Relaxed structures: R-3c LaCuO3(01-12) on P63mc GaN(11-20)

1 cell of LaCuO3(01-12) on 1 of GaN(11-20), with [01-1-1] along [0001]; the film is strained by +0.8% and −4.0% in the plane and +1.7% along its normal. The learned potential PET-MAD placed the film on the substrate, for up to three pairs of terminations. DFT then relaxed up to 6 Å on each side of the interface, with the rest of the substrate held and the rest of the film rigid, and the same atoms of each slab alone.

The interface (6 Cu, 24 Ga, 6 La, 24 N and 18 O atoms), relaxed in r2SCAN+rVV10:
78
Lattice="5.1828 0 0 0 5.512 0 0 0 43.2" pbc="T T F"
N 3.25 0.934 6.821
N 0.658 4.575 6.821
Ga 5.057 0.725 7.049
Ga 2.465 4.783 7.047
N 0.642 1.835 8.408
Ga 2.592 1.857 8.369
N 3.233 3.675 8.408
Ga 5.181 3.653 8.369
N 3.223 0.927 9.997
Ga 5.177 0.911 10.025
N 0.632 4.583 9.997
Ga 2.586 4.6 10.025
N 0.639 1.837 11.592
Ga 2.591 1.837 11.592
Ga 0 3.675 11.592
N 3.23 3.675 11.592
Ga 0 0.919 13.183
N 3.23 0.919 13.183
N 0.639 4.593 13.183
Ga 2.591 4.593 13.183
N 0.639 1.837 14.774
Ga 2.591 1.837 14.774
Ga 0 3.675 14.774
N 3.23 3.675 14.774
Ga 0 0.919 16.366
N 3.23 0.919 16.366
N 0.639 4.593 16.366
Ga 2.591 4.593 16.366
N 0.639 1.837 17.957
Ga 2.591 1.837 17.957
Ga 0 3.675 17.957
N 3.23 3.675 17.957
Ga 0 0.919 19.546
N 3.232 0.915 19.542
N 0.64 4.596 19.542
Ga 2.591 4.593 19.546
N 0.64 1.844 21.122
Ga 2.591 1.834 21.13
N 3.231 3.669 21.122
Ga 5.182 3.678 21.131
Ga 0.005 0.936 22.732
N 3.24 0.893 22.715
N 0.649 4.62 22.715
Ga 2.596 4.577 22.732
Ga 2.565 1.845 24.242
Ga 5.157 3.668 24.242
N 0.645 1.872 24.269
N 3.237 3.641 24.269
O 2.941 1.142 26.006
O 0.35 4.37 26.006
La 0.259 1.296 26.605
La 2.85 4.217 26.605
O 4.171 2.735 28.193
O 1.58 2.778 28.195
Cu 2.853 1.394 28.401
Cu 0.261 4.119 28.4
O 1.518 0.04 28.477
O 4.109 5.473 28.475
La 0.275 1.381 30.438
O 2.838 1.601 30.428
O 0.242 3.913 30.427
La 2.866 4.13 30.437
O 4.263 0.158 32.127
O 1.673 5.355 32.12
Cu 2.812 1.387 32.337
Cu 0.22 4.126 32.336
O 1.314 2.552 32.435
O 3.909 2.962 32.441
O 2.801 1.218 34.186
O 0.214 4.289 34.189
La 0.185 1.368 34.438
La 2.777 4.145 34.438
O 4.091 2.744 36.06
O 1.502 2.765 36.063
O 1.468 0.02 36.155
O 4.061 5.489 36.156
Cu 2.785 1.38 36.371
Cu 0.194 4.13 36.37

The strained slab of R-3c LaCuO3(01-12) alone (6 Cu, 6 La and 18 O atoms), relaxed in r2SCAN+rVV10:
30
Lattice="5.1828 0 0 0 5.512 0 0 0 24" pbc="T T F"
O 2.835 1.105 6.899
O 0.248 4.405 6.901
La 0.31 1.273 7.356
La 2.9 4.238 7.356
O 4.285 2.615 8.909
O 1.694 2.895 8.912
Cu 2.858 1.391 9.093
Cu 0.267 4.12 9.093
O 1.437 0.133 9.195
O 4.028 5.379 9.193
O 2.834 1.601 11.115
O 0.238 3.911 11.113
La 0.259 1.388 11.166
La 2.85 4.122 11.165
O 4.256 0.157 12.836
O 1.666 5.354 12.829
Cu 2.805 1.386 13.046
Cu 0.213 4.125 13.045
O 1.307 2.551 13.145
O 3.902 2.961 13.15
O 2.794 1.217 14.895
O 0.207 4.288 14.898
La 0.178 1.367 15.147
La 2.77 4.144 15.147
O 4.085 2.743 16.769
O 1.495 2.764 16.772
O 1.461 0.019 16.864
O 4.054 5.488 16.865
Cu 2.778 1.379 17.081
Cu 0.187 4.129 17.079

The interface (6 Cu, 24 Ga, 6 La, 24 N and 18 O atoms), relaxed in r2SCAN+rVV10:
78
Lattice="5.1828 0 0 0 5.512 0 0 0 43.2" pbc="T T F"
N 3.25 0.934 7.004
N 0.658 4.575 7.005
Ga 5.057 0.725 7.232
Ga 2.465 4.783 7.23
N 0.642 1.835 8.591
Ga 2.592 1.857 8.553
N 3.233 3.675 8.591
Ga 5.181 3.653 8.552
N 3.223 0.927 10.18
Ga 5.177 0.911 10.208
N 0.632 4.583 10.18
Ga 2.586 4.6 10.208
N 0.639 1.837 11.775
Ga 2.591 1.837 11.775
Ga 0 3.675 11.775
N 3.23 3.675 11.775
Ga 0 0.919 13.366
N 3.23 0.919 13.366
N 0.639 4.593 13.366
Ga 2.591 4.593 13.366
N 0.639 1.837 14.957
Ga 2.591 1.837 14.957
Ga 0 3.675 14.957
N 3.23 3.675 14.957
Ga 0 0.919 16.549
N 3.23 0.919 16.549
N 0.639 4.593 16.549
Ga 2.591 4.593 16.549
N 0.639 1.837 18.14
Ga 2.591 1.837 18.14
Ga 0 3.675 18.14
N 3.23 3.675 18.14
N 3.229 0.919 19.725
Ga 5.18 0.915 19.727
N 0.638 4.593 19.725
Ga 2.588 4.597 19.727
N 0.643 1.841 21.305
Ga 2.593 1.839 21.324
Ga 0.001 3.672 21.324
N 3.234 3.67 21.304
Ga 0 0.905 22.893
N 3.249 0.912 22.884
N 0.657 4.6 22.884
Ga 2.591 4.607 22.892
N 0.735 1.911 24.358
N 3.326 3.602 24.358
Ga 2.688 1.747 24.584
Ga 0.097 3.765 24.584
O 3.581 0.489 25.786
O 0.991 5.023 25.786
Cu 0.329 1.293 26.111
Cu 2.919 4.22 26.111
O 1.957 2.63 26.505
O 4.549 2.882 26.506
O 0.438 0.994 28.046
O 3.029 4.519 28.046
La 3.096 1.408 28.148
La 0.504 4.106 28.149
O 4.319 2.692 29.938
O 1.728 2.822 29.942
Cu 0.492 1.367 30.07
Cu 3.085 4.148 30.069
O 1.854 0.073 30.321
O 4.446 5.441 30.318
La 3.113 1.391 31.973
O 0.496 1.618 32.027
O 3.098 3.899 32.026
La 0.523 4.123 31.975
O 4.264 0.166 33.902
O 1.672 5.35 33.898
Cu 0.535 1.4 34.02
Cu 3.127 4.118 34.021
O 1.994 2.585 34.197
O 4.585 2.935 34.205
La 3.178 1.264 35.776
La 0.586 4.26 35.776
O 0.514 1.1 36.216
O 3.102 4.425 36.22

The strained slab of R-3c LaCuO3(01-12) alone (6 Cu, 6 La and 18 O atoms), relaxed in r2SCAN+rVV10:
30
Lattice="5.1828 0 0 0 5.512 0 0 0 24" pbc="T T F"
Cu 0.432 1.379 6.934
Cu 3.023 4.133 6.933
O 4.295 0.024 7.141
O 1.704 5.488 7.141
O 1.741 2.743 7.226
O 4.332 2.77 7.227
La 3.021 1.365 8.819
La 0.429 4.147 8.819
O 0.45 1.227 9.112
O 3.038 4.287 9.112
O 4.158 2.568 10.865
O 1.568 2.946 10.871
Cu 0.457 1.389 10.963
Cu 3.049 4.127 10.963
O 1.893 0.142 11.177
O 4.486 5.373 11.173
La 3.088 1.393 12.838
La 0.498 4.124 12.839
O 0.472 1.619 12.892
O 3.073 3.9 12.89
O 4.239 0.168 14.767
O 1.647 5.351 14.763
Cu 0.51 1.401 14.885
Cu 3.102 4.119 14.886
O 1.97 2.586 15.062
O 4.56 2.936 15.069
La 3.153 1.265 16.641
La 0.561 4.261 16.641
O 0.49 1.101 17.081
O 3.077 4.426 17.085
